Relaxed structures from a DFT study of CH2CHCH2 adsorbed on Co/Si-terminated CoSi(100) precovered with 8.5 SiCl per nm²

They can include metastable forms and reference structures, such as a clean host or a free molecule. Learned potentials proposed many of the starting structures, and made any amorphous part.

A slab (Cl10Co48Si58), relaxed in rev-vdW-DF2 with the first 48 atoms held:
116
Lattice="12.4992 0 0 -3.1248 9.3744 0 0 0 25" pbc="T T F"
Co 0 2.219 6
Co 6.25 2.219 6
Co 3.125 5.344 6
Co 9.374 5.344 6
Co 0 8.469 6
Co 6.25 8.469 6
Si 0.983 0 6.055
Si 7.232 0 6.055
Si 4.107 3.125 6.055
Si 10.357 3.125 6.055
Si 0.983 6.25 6.055
Si 7.232 6.25 6.055
Si 4.687 0.58 6.874
Si 10.937 0.58 6.874
Co 2.468 1.562 6.929
Co 8.718 1.562 6.929
Si 1.562 3.704 6.874
Si 7.812 3.704 6.874
Co -0.657 4.687 6.929
Co 5.593 4.687 6.929
Si -1.562 6.829 6.874
Si 4.687 6.829 6.874
Co 2.468 7.812 6.929
Co 8.718 7.812 6.929
Co 4.687 2.468 8.21
Co 10.937 2.468 8.21
Co 1.562 5.593 8.21
Co 7.812 5.593 8.21
Co -1.562 8.718 8.21
Co 4.687 8.718 8.21
Si 0.58 1.562 8.264
Si 6.829 1.562 8.264
Si 3.704 4.687 8.264
Si 9.954 4.687 8.264
Si 0.58 7.812 8.264
Si 6.829 7.812 8.264
Co 5.344 0 9.139
Co 11.594 0 9.139
Si 3.125 0.983 9.084
Si 9.374 0.983 9.084
Co 2.219 3.125 9.139
Co 8.469 3.125 9.139
Si 0 4.107 9.084
Si 6.25 4.107 9.084
Co -0.906 6.25 9.139
Co 5.344 6.25 9.139
Si 3.125 7.232 9.084
Si 9.374 7.232 9.084
Co 0.006 2.206 10.428
Co 6.24 2.218 10.438
Co 3.135 5.311 10.441
Co 9.38 5.342 10.426
Co -0.019 8.477 10.374
Co 6.229 8.465 10.409
Si 0.969 0.016 10.47
Si 7.231 0.013 10.478
Si 4.102 3.124 10.514
Si 10.36 3.131 10.506
Si 1.004 6.197 10.468
Si 7.236 6.23 10.5
Si 4.692 0.579 11.298
Si 10.94 0.579 11.294
Si 7.826 3.708 11.305
Co -0.642 4.674 11.342
Si -1.564 6.822 11.261
Si 4.706 6.813 11.293
Co 2.532 7.783 11.289
Co 2.478 1.544 11.368
Co 8.728 1.558 11.355
Si 1.542 3.661 11.35
Co 5.613 4.675 11.402
Co 8.722 7.808 11.353
Si 0.603 7.826 12.454
Co 10.978 2.442 12.644
Si 6.755 7.863 12.592
Co -1.568 8.697 12.621
Si 6.796 1.569 12.698
Co 4.715 2.452 12.723
Si 3.713 4.662 12.748
Co 1.614 5.563 12.668
Co 7.856 5.583 12.669
Co 4.663 8.736 12.687
Si 0.564 1.468 12.796
Si 10.014 4.755 12.808
Si 3.156 0.856 13.514
Si 9.39 0.85 13.531
Co 8.534 3.094 13.509
Co -0.817 6.325 13.467
Si 3.228 7.109 13.466
Si 9.487 7.131 13.5
Co 2.18 9.204 13.53
Co 2.221 2.955 13.626
Si 6.367 4.011 13.634
Si 0.011 4.122 13.605
Co 5.4 6.218 13.609
Co 8.342 9.232 13.607
Si 1.185 6.845 14.708
Si 7.415 6.962 14.684
Si -0.724 8.253 14.768
Si 7.182 0.036 14.902
Si 4.057 2.967 14.947
Si 10.362 3.125 14.948
Si 7.909 2.18 15.38
Si 0.969 2.598 15.417
Si 4.901 5.058 15.428
Si 11.537 1.167 15.465
Cl 10.554 4.586 16.447
Cl 4.488 1.675 16.546
Cl 1.645 6.178 16.613
Cl 7.875 6.641 16.663
Cl 4.333 8.355 16.673
Cl -1.469 8.616 16.665
Cl 11.096 0.604 17.424
Cl 7.83 2.686 17.37
Cl 1.437 3.006 17.395
Cl 5.082 5.18 17.48

A slab (Cl10Co48Si58), relaxed in rev-vdW-DF2 with the first 48 atoms held:
116
Lattice="12.4992 0 0 -3.1248 9.3744 0 0 0 25" pbc="T T F"
Co 0 2.219 6
Co 6.25 2.219 6
Co 3.125 5.344 6
Co 9.374 5.344 6
Co 0 8.469 6
Co 6.25 8.469 6
Si 0.983 0 6.055
Si 7.232 0 6.055
Si 4.107 3.125 6.055
Si 10.357 3.125 6.055
Si 0.983 6.25 6.055
Si 7.232 6.25 6.055
Si 4.687 0.58 6.874
Si 10.937 0.58 6.874
Co 2.468 1.562 6.929
Co 8.718 1.562 6.929
Si 1.562 3.704 6.874
Si 7.812 3.704 6.874
Co -0.657 4.687 6.929
Co 5.593 4.687 6.929
Si -1.562 6.829 6.874
Si 4.687 6.829 6.874
Co 2.468 7.812 6.929
Co 8.718 7.812 6.929
Co 4.687 2.468 8.21
Co 10.937 2.468 8.21
Co 1.562 5.593 8.21
Co 7.812 5.593 8.21
Co -1.562 8.718 8.21
Co 4.687 8.718 8.21
Si 0.58 1.562 8.264
Si 6.829 1.562 8.264
Si 3.704 4.687 8.264
Si 9.954 4.687 8.264
Si 0.58 7.812 8.264
Si 6.829 7.812 8.264
Co 5.344 0 9.139
Co 11.594 0 9.139
Si 3.125 0.983 9.084
Si 9.374 0.983 9.084
Co 2.219 3.125 9.139
Co 8.469 3.125 9.139
Si 0 4.107 9.084
Si 6.25 4.107 9.084
Co -0.906 6.25 9.139
Co 5.344 6.25 9.139
Si 3.125 7.232 9.084
Si 9.374 7.232 9.084
Co 0.006 2.203 10.433
Co 6.253 2.207 10.415
Co 3.109 5.33 10.409
Co 9.383 5.349 10.418
Co -0.009 8.477 10.413
Co 6.246 8.464 10.426
Si 0.976 0.005 10.494
Si 7.235 0.005 10.482
Si 4.103 3.111 10.492
Si 10.362 3.132 10.5
Si 0.981 6.235 10.472
Si 7.237 6.241 10.494
Si 4.695 0.584 11.292
Si 10.951 0.589 11.3
Co 8.744 1.552 11.348
Si 1.543 3.669 11.326
Si 7.83 3.69 11.279
Co -0.657 4.687 11.338
Co 5.609 4.658 11.327
Si -1.564 6.839 11.285
Si 4.704 6.816 11.289
Co 2.511 7.794 11.317
Co 2.469 1.554 11.391
Co 8.724 7.807 11.386
Si 3.671 4.732 12.626
Co 7.858 5.528 12.637
Co 1.57 5.562 12.636
Si 0.618 7.852 12.578
Si 6.823 1.6 12.694
Co 4.711 2.46 12.659
Co 10.996 2.49 12.659
Si 6.77 7.848 12.684
Co -1.54 8.704 12.7
Co 4.669 8.713 12.669
Si 0.593 1.5 12.78
Si 10.004 4.746 12.804
Si 9.419 0.834 13.497
Co 8.504 3.066 13.532
Si 6.348 4.025 13.516
Si 0.014 4.089 13.543
Co 5.347 6.157 13.482
Co -0.829 6.296 13.515
Si 3.158 7.09 13.529
Si 9.389 7.133 13.548
Co 2.26 9.32 13.52
Co 8.403 9.303 13.546
Si 3.192 0.898 13.604
Co 2.274 3.021 13.688
Si 4.286 3.74 14.707
Si 7.292 6.556 14.686
Si 1.052 6.342 14.862
Si -0.997 8.061 14.906
Si 4.118 9.308 14.884
Si 10.342 3.108 14.96
Si 11.561 1.18 15.444
Si 8.009 2.05 15.418
Si 1.247 8.744 15.381
Si 1.201 2.316 15.478
Cl 10.509 4.511 16.495
Cl 4.542 8.027 16.486
Cl 4.75 3.522 16.706
Cl 1.363 5.403 16.701
Cl 7.474 6.082 16.677
Cl -1.935 7.981 16.746
Cl 11.03 0.461 17.329
Cl 1.828 2.128 17.437
Cl 7.942 2.409 17.446
Cl 1.5 9.264 17.36

A slab (Cl10Co48Si58), relaxed in rev-vdW-DF2 with the first 48 atoms held:
116
Lattice="12.4992 0 0 -3.1248 9.3744 0 0 0 25" pbc="T T F"
Co 0 2.219 6
Co 6.25 2.219 6
Co 3.125 5.344 6
Co 9.374 5.344 6
Co 0 8.469 6
Co 6.25 8.469 6
Si 0.983 0 6.055
Si 7.232 0 6.055
Si 4.107 3.125 6.055
Si 10.357 3.125 6.055
Si 0.983 6.25 6.055
Si 7.232 6.25 6.055
Si 4.687 0.58 6.874
Si 10.937 0.58 6.874
Co 2.468 1.562 6.929
Co 8.718 1.562 6.929
Si 1.562 3.704 6.874
Si 7.812 3.704 6.874
Co -0.657 4.687 6.929
Co 5.593 4.687 6.929
Si -1.562 6.829 6.874
Si 4.687 6.829 6.874
Co 2.468 7.812 6.929
Co 8.718 7.812 6.929
Co 4.687 2.468 8.21
Co 10.937 2.468 8.21
Co 1.562 5.593 8.21
Co 7.812 5.593 8.21
Co -1.562 8.718 8.21
Co 4.687 8.718 8.21
Si 0.58 1.562 8.264
Si 6.829 1.562 8.264
Si 3.704 4.687 8.264
Si 9.954 4.687 8.264
Si 0.58 7.812 8.264
Si 6.829 7.812 8.264
Co 5.344 0 9.139
Co 11.594 0 9.139
Si 3.125 0.983 9.084
Si 9.374 0.983 9.084
Co 2.219 3.125 9.139
Co 8.469 3.125 9.139
Si 0 4.107 9.084
Si 6.25 4.107 9.084
Co -0.906 6.25 9.139
Co 5.344 6.25 9.139
Si 3.125 7.232 9.084
Si 9.374 7.232 9.084
Co 0.006 2.224 10.426
Co 6.255 2.224 10.426
Co 3.13 5.332 10.417
Co 9.38 5.332 10.418
Co -0.005 8.464 10.418
Co 6.244 8.464 10.418
Si 0.979 0 10.502
Si 7.228 0.001 10.502
Si 4.113 3.127 10.482
Si 10.362 3.127 10.482
Si 0.981 6.256 10.483
Si 7.23 6.256 10.483
Si 4.684 0.596 11.259
Si 10.934 0.596 11.259
Si 1.573 3.703 11.289
Si 7.822 3.703 11.29
Si -1.558 6.814 11.306
Si 4.691 6.814 11.306
Co 2.478 7.8 11.328
Co 8.727 7.8 11.328
Co 2.465 1.564 11.363
Co 8.714 1.564 11.363
Co -0.641 4.681 11.37
Co 5.609 4.68 11.37
Co 1.58 5.58 12.623
Co 7.83 5.579 12.624
Co 4.737 2.468 12.653
Co 10.986 2.468 12.653
Si 3.699 4.699 12.685
Si 9.95 4.699 12.685
Co -1.531 8.666 12.671
Co 4.718 8.666 12.671
Si 0.614 1.601 12.78
Si 6.863 1.602 12.78
Si 0.587 7.823 12.753
Si 6.836 7.823 12.753
Co 2.202 9.36 13.386
Co 8.45 9.359 13.386
Si 3.162 0.87 13.494
Si 9.411 0.87 13.493
Si 0.055 3.992 13.546
Si 6.304 3.992 13.546
Si 3.106 7.142 13.53
Si 9.356 7.141 13.529
Co 2.266 3.081 13.596
Co 8.516 3.081 13.597
Co -0.88 6.164 13.631
Co 5.369 6.163 13.63
Si -2.361 9.185 14.726
Si 3.89 9.187 14.726
Si 4.255 2.874 14.874
Si 10.506 2.875 14.873
Si 1.003 6.26 14.967
Si 7.25 6.259 14.968
Si 2.14 4.298 15.505
Si 8.39 4.299 15.504
Si 4.512 5.199 15.478
Si 10.762 5.2 15.479
Cl 4.614 1.727 16.571
Cl 10.864 1.727 16.57
Cl 1.275 7.571 16.576
Cl 7.524 7.571 16.575
Cl -1.663 9.242 16.639
Cl 4.587 9.241 16.64
Cl 1.741 3.534 17.392
Cl 7.991 3.534 17.392
Cl -1.323 5.516 17.484
Cl 4.926 5.515 17.484

A slab (Cl10Co48Si58), relaxed in rev-vdW-DF2 with the first 48 atoms held:
116
Lattice="12.4992 0 0 -3.1248 9.3744 0 0 0 25" pbc="T T F"
Co 0 2.219 6
Co 6.25 2.219 6
Co 3.125 5.344 6
Co 9.374 5.344 6
Co 0 8.469 6
Co 6.25 8.469 6
Si 0.983 0 6.055
Si 7.232 0 6.055
Si 4.107 3.125 6.055
Si 10.357 3.125 6.055
Si 0.983 6.25 6.055
Si 7.232 6.25 6.055
Si 4.687 0.58 6.874
Si 10.937 0.58 6.874
Co 2.468 1.562 6.929
Co 8.718 1.562 6.929
Si 1.562 3.704 6.874
Si 7.812 3.704 6.874
Co -0.657 4.687 6.929
Co 5.593 4.687 6.929
Si -1.562 6.829 6.874
Si 4.687 6.829 6.874
Co 2.468 7.812 6.929
Co 8.718 7.812 6.929
Co 4.687 2.468 8.21
Co 10.937 2.468 8.21
Co 1.562 5.593 8.21
Co 7.812 5.593 8.21
Co -1.562 8.718 8.21
Co 4.687 8.718 8.21
Si 0.58 1.562 8.264
Si 6.829 1.562 8.264
Si 3.704 4.687 8.264
Si 9.954 4.687 8.264
Si 0.58 7.812 8.264
Si 6.829 7.812 8.264
Co 5.344 0 9.139
Co 11.594 0 9.139
Si 3.125 0.983 9.084
Si 9.374 0.983 9.084
Co 2.219 3.125 9.139
Co 8.469 3.125 9.139
Si 0 4.107 9.084
Si 6.25 4.107 9.084
Co -0.906 6.25 9.139
Co 5.344 6.25 9.139
Si 3.125 7.232 9.084
Si 9.374 7.232 9.084
Co -0.019 2.227 10.377
Co 6.23 2.227 10.377
Co 3.132 5.341 10.428
Co 9.381 5.341 10.428
Co 0.001 8.449 10.439
Co 6.251 8.449 10.439
Si 4.101 3.149 10.466
Si 10.35 3.149 10.466
Si 0.976 6.255 10.516
Si 7.226 6.255 10.516
Si -2.131 9.325 10.487
Si 4.118 9.325 10.487
Si 4.688 0.563 11.267
Si 10.938 0.563 11.267
Co 2.499 1.545 11.316
Co 8.749 1.545 11.316
Si 1.564 3.702 11.288
Si 7.813 3.701 11.288
Co -0.65 4.679 11.387
Co 5.6 4.679 11.387
Si -1.568 6.801 11.363
Si 4.681 6.801 11.363
Co 2.471 7.798 11.362
Co 8.721 7.798 11.362
Si 0.566 1.602 12.487
Si 6.815 1.603 12.487
Co 4.653 2.446 12.609
Co 10.902 2.446 12.609
Co 1.6 5.551 12.638
Co 7.849 5.551 12.638
Co -1.543 8.693 12.683
Co 4.706 8.693 12.683
Si 3.692 4.616 12.777
Si 9.942 4.616 12.777
Si 0.615 7.83 12.847
Si 6.864 7.83 12.847
Co 5.41 0.072 13.475
Co 11.66 0.072 13.476
Si 3.206 0.865 13.486
Si 9.456 0.865 13.486
Co 2.124 2.994 13.573
Co 8.374 2.994 13.573
Si -0.009 3.954 13.599
Si 6.241 3.954 13.599
Co -0.833 6.099 13.626
Co 5.417 6.099 13.626
Si 3.127 7.248 13.632
Si 9.377 7.248 13.632
Si 1.14 0.795 14.758
Si 7.389 0.796 14.758
Si 5.325 1.998 14.836
Si 11.575 1.999 14.835
Si 0.96 6.238 15.004
Si 7.21 6.238 15.004
Si 2.202 4.312 15.438
Si 8.452 4.312 15.438
Si 4.157 5.702 15.408
Si 10.407 5.702 15.408
Cl 1.209 7.667 16.514
Cl 7.459 7.667 16.514
Cl 1.468 0.053 16.657
Cl 7.719 0.054 16.657
Cl 4.446 2.094 16.708
Cl 10.696 2.094 16.708
Cl 1.618 3.666 17.338
Cl 7.868 3.666 17.338
Cl -1.635 6.011 17.402
Cl 4.613 6.011 17.402

A slab (C3Cl10Co48H5Si58), relaxed in rev-vdW-DF2 with the first 48 atoms held:
124
Lattice="12.4992 0 0 -3.1248 9.3744 0 0 0 27.5" pbc="T T F"
Co 0 2.219 6
Co 6.25 2.219 6
Co 3.125 5.344 6
Co 9.374 5.344 6
Co 0 8.469 6
Co 6.25 8.469 6
Si 0.983 0 6.055
Si 7.232 0 6.055
Si 4.107 3.125 6.055
Si 10.357 3.125 6.055
Si 0.983 6.25 6.055
Si 7.232 6.25 6.055
Si 4.687 0.58 6.874
Si 10.937 0.58 6.874
Co 2.468 1.562 6.929
Co 8.718 1.562 6.929
Si 1.562 3.704 6.874
Si 7.812 3.704 6.874
Co -0.657 4.687 6.929
Co 5.593 4.687 6.929
Si -1.562 6.829 6.874
Si 4.687 6.829 6.874
Co 2.468 7.812 6.929
Co 8.718 7.812 6.929
Co 4.687 2.468 8.21
Co 10.937 2.468 8.21
Co 1.562 5.593 8.21
Co 7.812 5.593 8.21
Co -1.562 8.718 8.21
Co 4.687 8.718 8.21
Si 0.58 1.562 8.264
Si 6.829 1.562 8.264
Si 3.704 4.687 8.264
Si 9.954 4.687 8.264
Si 0.58 7.812 8.264
Si 6.829 7.812 8.264
Co 5.344 0 9.138
Co 11.594 0 9.138
Si 3.125 0.983 9.084
Si 9.374 0.983 9.084
Co 2.219 3.125 9.138
Co 8.469 3.125 9.138
Si 0 4.107 9.084
Si 6.25 4.107 9.084
Co -0.906 6.25 9.138
Co 5.344 6.25 9.138
Si 3.125 7.232 9.084
Si 9.374 7.232 9.084
Co -0.002 2.208 10.427
Co 6.266 2.229 10.447
Co 3.146 5.338 10.403
Co -0.003 8.469 10.411
Co 6.25 8.455 10.413
Si 7.229 0.005 10.464
Si 4.123 3.132 10.475
Si 10.359 3.139 10.514
Co 9.377 5.338 10.453
Si 7.253 6.228 10.517
Si 0.978 6.267 10.462
Si -2.148 9.361 10.484
Si 4.668 0.581 11.284
Si 10.946 0.59 11.28
Co 2.488 1.558 11.311
Co 8.734 1.595 11.301
Si 1.567 3.694 11.261
Si -1.568 6.791 11.345
Si 4.691 6.795 11.282
Co 2.445 7.839 11.32
Si 7.851 3.731 11.356
Co -0.665 4.663 11.363
Co 5.652 4.668 11.361
Co 8.698 7.795 11.388
Co 1.622 5.598 12.522
Co -1.595 8.684 12.594
Co 4.659 8.681 12.586
Si 6.895 1.492 12.704
Co 4.731 2.424 12.672
Co 10.983 2.452 12.691
Si 3.722 4.637 12.715
Si 6.777 7.79 12.675
Si 0.615 1.494 12.793
Co 7.897 5.601 12.829
Si 0.57 7.826 12.805
Si 10.011 4.697 12.979
Si 9.338 0.842 13.361
Co 2.225 3.064 13.436
Si 3.109 7.145 13.421
Si 3.062 0.89 13.48
Si 0.149 4.032 13.463
Si 6.288 4.006 13.533
Co -0.733 6.124 13.491
Co 5.325 6.117 13.542
Co 8.353 9.326 13.529
Co 2.192 9.367 13.574
Co 8.495 2.981 13.753
Si 9.499 7.215 13.786
Si 5.302 1.867 14.84
Si 7.063 6.379 14.879
Si 11.719 1.429 15.102
C 0.042 6.965 15.21
H 0.04 8.054 15.269
Si 9.982 2.903 15.4
Si 2.603 4.053 15.357
Si 4.063 5.953 15.418
C -1.155 6.309 15.504
H 0.984 6.489 15.466
Si 2.99 8.408 15.515
C 10.105 7.106 15.634
Si 7.275 8.637 15.583
Si 7.467 2.137 15.754
H -2.17 8.143 15.924
H -1.111 5.33 15.971
Si 5.062 9.302 16.253
Cl 0.804 1.407 16.428
H 9.415 6.673 16.356
Cl 3.978 2.483 16.545
Cl 7.505 5.364 16.609
Cl 1.351 4.475 16.99
Cl 10.29 3.714 17.301
Cl 1.826 8.481 17.263
Cl 4.499 5.96 17.466
Cl 8.113 8.604 17.522
Cl 7.064 2.701 17.744
Cl 5.063 9.108 18.318

A slab (C3Cl10Co48H5Si58), relaxed in rev-vdW-DF2 with the first 48 atoms held:
124
Lattice="12.4992 0 0 -3.1248 9.3744 0 0 0 27.5" pbc="T T F"
Co 0 2.219 6
Co 6.25 2.219 6
Co 3.125 5.344 6
Co 9.374 5.344 6
Co 0 8.469 6
Co 6.25 8.469 6
Si 0.983 0 6.055
Si 7.232 0 6.055
Si 4.107 3.125 6.055
Si 10.357 3.125 6.055
Si 0.983 6.25 6.055
Si 7.232 6.25 6.055
Si 4.687 0.58 6.874
Si 10.937 0.58 6.874
Co 2.468 1.562 6.929
Co 8.718 1.562 6.929
Si 1.562 3.704 6.874
Si 7.812 3.704 6.874
Co -0.657 4.687 6.929
Co 5.593 4.687 6.929
Si -1.562 6.829 6.874
Si 4.687 6.829 6.874
Co 2.468 7.812 6.929
Co 8.718 7.812 6.929
Co 4.687 2.468 8.21
Co 10.937 2.468 8.21
Co 1.562 5.593 8.21
Co 7.812 5.593 8.21
Co -1.562 8.718 8.21
Co 4.687 8.718 8.21
Si 0.58 1.562 8.264
Si 6.829 1.562 8.264
Si 3.704 4.687 8.264
Si 9.954 4.687 8.264
Si 0.58 7.812 8.264
Si 6.829 7.812 8.264
Co 5.344 0 9.138
Co 11.594 0 9.138
Si 3.125 0.983 9.084
Si 9.374 0.983 9.084
Co 2.219 3.125 9.138
Co 8.469 3.125 9.138
Si 0 4.107 9.084
Si 6.25 4.107 9.084
Co -0.906 6.25 9.138
Co 5.344 6.25 9.138
Si 3.125 7.232 9.084
Si 9.374 7.232 9.084
Co 0.005 2.202 10.434
Co 6.254 2.207 10.414
Co 3.109 5.33 10.409
Co 9.383 5.349 10.419
Co -0.009 8.476 10.414
Co 6.245 8.465 10.426
Si 0.976 0.005 10.495
Si 7.235 0.006 10.482
Si 4.102 3.111 10.489
Si 10.362 3.132 10.501
Si 0.981 6.235 10.472
Si 7.238 6.242 10.493
Si 4.694 0.583 11.291
Si 10.951 0.589 11.301
Co 8.744 1.554 11.349
Si 1.542 3.669 11.326
Si 7.831 3.692 11.279
Co -0.658 4.687 11.34
Co 5.609 4.659 11.325
Si -1.563 6.839 11.286
Si 4.703 6.816 11.288
Co 2.51 7.793 11.318
Co 2.466 1.555 11.391
Co 8.725 7.808 11.388
Si 3.674 4.733 12.625
Co 7.856 5.533 12.637
Co 1.573 5.56 12.637
Si 0.618 7.85 12.581
Si 6.822 1.605 12.692
Co 4.711 2.46 12.653
Co 10.995 2.488 12.664
Si 6.766 7.85 12.677
Co -1.541 8.704 12.704
Co 4.667 8.714 12.668
Si 0.591 1.497 12.783
Si 10.003 4.747 12.803
Si 9.415 0.835 13.499
Co 8.502 3.073 13.535
Si 6.347 4.029 13.514
Si 0.012 4.089 13.544
Co 5.35 6.158 13.483
Co -0.827 6.297 13.521
Si 3.161 7.09 13.529
Si 9.394 7.13 13.55
Co 2.254 9.323 13.524
Si 3.191 0.898 13.599
Co 8.398 9.299 13.557
Co 2.272 3.019 13.691
Si 4.281 3.715 14.697
Si 7.296 6.582 14.687
Si 1.06 6.333 14.862
Si -0.996 8.065 14.91
Si 4.113 9.325 14.875
Si 10.342 3.105 14.963
Si 8.014 2.056 15.421
Si 1.252 8.723 15.383
Si 11.556 1.177 15.453
Si 1.19 2.324 15.475
Cl 10.507 4.511 16.501
Cl 4.566 8.032 16.47
Cl 4.792 3.457 16.689
Cl 1.373 5.374 16.706
Cl 7.463 6.09 16.688
Cl -1.94 7.971 16.752
Cl 11.047 0.472 17.361
Cl 1.843 2.1 17.434
Cl 1.513 9.217 17.379
Cl 7.964 2.39 17.466
H 3.567 6.66 18.939
H 5.853 7.562 19.243
C 4.364 5.993 19.284
H 3.043 4.283 19.373
C 5.635 6.513 19.443
C 4.053 4.666 19.514
H 4.817 3.962 19.85
H 6.459 5.88 19.776

A slab (C3Cl10Co48H5Si58), relaxed in rev-vdW-DF2 with the first 48 atoms held:
124
Lattice="12.4992 0 0 -3.1248 9.3744 0 0 0 27.5" pbc="T T F"
Co 0 2.219 6
Co 6.25 2.219 6
Co 3.125 5.344 6
Co 9.374 5.344 6
Co 0 8.469 6
Co 6.25 8.469 6
Si 0.983 0 6.055
Si 7.232 0 6.055
Si 4.107 3.125 6.055
Si 10.357 3.125 6.055
Si 0.983 6.25 6.055
Si 7.232 6.25 6.055
Si 4.687 0.58 6.874
Si 10.937 0.58 6.874
Co 2.468 1.562 6.929
Co 8.718 1.562 6.929
Si 1.562 3.704 6.874
Si 7.812 3.704 6.874
Co -0.657 4.687 6.929
Co 5.593 4.687 6.929
Si -1.562 6.829 6.874
Si 4.687 6.829 6.874
Co 2.468 7.812 6.929
Co 8.718 7.812 6.929
Co 4.687 2.468 8.21
Co 10.937 2.468 8.21
Co 1.562 5.593 8.21
Co 7.812 5.593 8.21
Co -1.562 8.718 8.21
Co 4.687 8.718 8.21
Si 0.58 1.562 8.264
Si 6.829 1.562 8.264
Si 3.704 4.687 8.264
Si 9.954 4.687 8.264
Si 0.58 7.812 8.264
Si 6.829 7.812 8.264
Co 5.344 0 9.138
Co 11.594 0 9.138
Si 3.125 0.983 9.084
Si 9.374 0.983 9.084
Co 2.219 3.125 9.138
Co 8.469 3.125 9.138
Si 0 4.107 9.084
Si 6.25 4.107 9.084
Co -0.906 6.25 9.138
Co 5.344 6.25 9.138
Si 3.125 7.232 9.084
Si 9.374 7.232 9.084
Co 0.006 2.203 10.433
Co 6.253 2.207 10.415
Co 3.109 5.33 10.409
Co 9.382 5.349 10.419
Co -0.008 8.477 10.414
Co 6.245 8.464 10.426
Si 0.977 0.006 10.493
Si 7.234 0.005 10.482
Si 4.103 3.112 10.491
Si 10.362 3.132 10.499
Si 0.981 6.235 10.472
Si 7.238 6.241 10.494
Si 4.694 0.585 11.292
Si 10.951 0.588 11.3
Co 8.744 1.552 11.347
Si 1.543 3.67 11.326
Si 7.829 3.692 11.279
Co -0.656 4.686 11.339
Co 5.609 4.659 11.327
Si -1.563 6.839 11.283
Si 4.703 6.816 11.29
Co 2.51 7.795 11.318
Co 2.467 1.556 11.39
Co 8.725 7.808 11.388
Si 3.673 4.732 12.625
Co 7.857 5.531 12.639
Co 1.572 5.563 12.637
Si 0.618 7.853 12.579
Si 6.822 1.602 12.693
Co 4.711 2.461 12.659
Co 10.997 2.486 12.659
Si 6.766 7.848 12.677
Co -1.542 8.704 12.698
Co 4.667 8.714 12.671
Si 0.592 1.498 12.782
Si 10.003 4.747 12.798
Si 9.416 0.832 13.495
Co 8.502 3.068 13.528
Si 6.348 4.027 13.518
Si 0.015 4.089 13.545
Co 5.348 6.158 13.487
Co -0.827 6.297 13.518
Si 3.161 7.09 13.529
Si 9.393 7.128 13.547
Co 2.256 9.323 13.525
Si 3.19 0.901 13.601
Co 8.398 9.297 13.559
Co 2.275 3.022 13.693
Si 4.287 3.742 14.707
Si 7.297 6.585 14.688
Si 10.345 3.096 14.942
Si 1.054 6.348 14.859
Si -1.002 8.073 14.897
Si 4.113 9.314 14.886
Si 8.017 2.051 15.415
Si 1.243 8.737 15.383
Si 11.561 1.177 15.455
Si 1.186 2.333 15.474
Cl 10.502 4.527 16.468
Cl 4.538 8.036 16.495
Cl 4.754 3.513 16.709
Cl 1.379 5.398 16.707
Cl 7.473 6.11 16.688
Cl -1.953 7.992 16.742
Cl 11.045 0.502 17.375
Cl 1.816 2.141 17.448
Cl 1.482 9.249 17.375
Cl 7.949 2.418 17.453
H -0.251 4.236 19.024
H 0.057 6.742 19.242
C -1.266 4.379 19.4
H 10.604 3.494 19.488
C -0.959 6.781 19.641
C -1.722 5.636 19.759
H -1.348 7.758 19.926
H 9.754 5.729 20.136
